Relaxed surfaces of ThNi2Ge2 (I4/mmm)

Miller indices refer to the conventional cell with roughly a = 4.2 Å, c = 9.7 Å. A slab's termination, or an adsorbate's site, needn't be the most stable one. Unless it was free, the lattice is the bulk crystal's, which may come from another functional.

A (103) slab (6 Ge, 6 Ni and 3 Th atoms), relaxed in RPBE:
15
Lattice="4.2161 0 0 -2.1081 8.0017 0 0 0 22.0775" pbc="T T F"
Ge 0.001 7.007 8.179
Ni 2.109 1.398 8.352
Ge 0.001 2.42 8.5
Th 2.108 4.789 8.688
Ni 2.109 7.959 8.881
Ni -0.001 6.056 10.515
Ge 0.001 3.682 10.882
Th 2.108 1.337 11.039
Ge 2.107 6.994 11.196
Ni 2.109 4.62 11.562
Ni -0.001 2.717 13.197
Th 0 5.887 13.39
Ge -0.001 0.254 13.577
Ni 2.107 1.276 13.725
Ge 2.107 3.669 13.899

A (103) slab with H added as an adsorbate (12 Ge, 1 H, 12 Ni and 6 Th atoms), relaxed in RPBE with the first 16 atoms held:
31
Lattice="2.1081 8.0017 0 -8.4323 0 0 0 0 22.0775" pbc="T T F"
Ge -4.215 7.007 6.929
Ge 0.001 7.007 6.929
Ni -6.324 1.398 7.102
Ni -2.107 1.398 7.102
Ge -4.216 2.42 7.25
Ge 0.001 2.42 7.25
Th -6.324 4.789 7.438
Th -2.108 4.789 7.438
Ni -6.323 7.959 7.631
Ni -2.107 7.959 7.631
Ni -4.217 6.056 9.265
Ni -0.001 6.056 9.265
Ge -4.215 3.682 9.632
Ge 0.001 3.682 9.632
Th -6.324 1.337 9.789
Th -2.108 1.337 9.789
Ge -2.109 7.002 9.929
Ge -6.324 6.977 9.963
Ni -6.321 4.605 10.296
Ni -2.112 4.637 10.28
Ni -4.236 2.77 11.939
Ni 0.025 2.677 11.959
Ge -4.225 0.363 12.228
Th -4.127 5.909 12.193
Th -0.083 5.908 12.188
Ge 0.021 0.23 12.333
Ni -2.093 1.213 12.49
Ni -6.326 1.291 12.5
Ge -2.091 3.577 12.533
Ge -6.337 3.704 12.643
H -2.103 6.043 13.261

A (103) slab with CO added as an adsorbate (1 C, 12 Ge, 12 Ni, 1 O and 6 Th atoms), relaxed in RPBE with the first 16 atoms held:
32
Lattice="2.1081 8.0017 0 -8.4323 0 0 0 0 22.0775" pbc="T T F"
Ge -4.215 7.007 6.929
Ge 0.001 7.007 6.929
Ni -6.324 1.398 7.102
Ni -2.107 1.398 7.102
Ge -4.216 2.42 7.25
Ge 0.001 2.42 7.25
Th -6.324 4.789 7.438
Th -2.108 4.789 7.438
Ni -6.323 7.959 7.631
Ni -2.107 7.959 7.631
Ni -4.217 6.056 9.265
Ni -0.001 6.056 9.265
Ge -4.215 3.682 9.632
Ge 0.001 3.682 9.632
Th -6.324 1.337 9.789
Th -2.108 1.337 9.789
Ge -6.319 6.997 9.932
Ge -2.115 7.011 9.927
Ni -6.323 4.607 10.316
Ni -2.108 4.642 10.303
Ni -4.23 2.685 11.901
Ni 0.015 2.684 11.898
Th -4.22 5.861 12.143
Th 0.005 5.867 12.127
Ge -4.248 0.265 12.272
Ge 0.032 0.266 12.272
Ni -2.108 1.239 12.461
Ge -6.325 3.597 12.645
Ge -2.106 3.628 12.609
Ni -6.324 1.187 12.986
C -6.324 1.047 14.762
O -6.322 0.947 15.92

A (103) slab (12 Ge, 12 Ni and 6 Th atoms), relaxed in RPBE with the first 16 atoms held:
30
Lattice="2.1081 8.0017 0 -8.4323 0 0 0 0 22.0775" pbc="T T F"
Ge -4.215 7.007 6.929
Ge 0.001 7.007 6.929
Ni -6.324 1.398 7.102
Ni -2.107 1.398 7.102
Ge -4.216 2.42 7.25
Ge 0.001 2.42 7.25
Th -6.324 4.789 7.438
Th -2.108 4.789 7.438
Ni -6.323 7.959 7.631
Ni -2.107 7.959 7.631
Ni -4.217 6.056 9.265
Ni -0.001 6.056 9.265
Ge -4.215 3.682 9.632
Ge 0.001 3.682 9.632
Th -6.324 1.337 9.789
Th -2.108 1.337 9.789
Ge -6.325 6.996 9.943
Ge -2.109 6.995 9.942
Ni -6.324 4.624 10.306
Ni -2.107 4.624 10.307
Ni -4.217 2.706 11.949
Ni -0.001 2.707 11.95
Th -4.216 5.88 12.137
Th 0 5.88 12.137
Ge -4.217 0.246 12.33
Ge -0.001 0.246 12.331
Ni -6.325 1.267 12.475
Ni -2.108 1.267 12.474
Ge -6.324 3.659 12.64
Ge -2.109 3.658 12.639
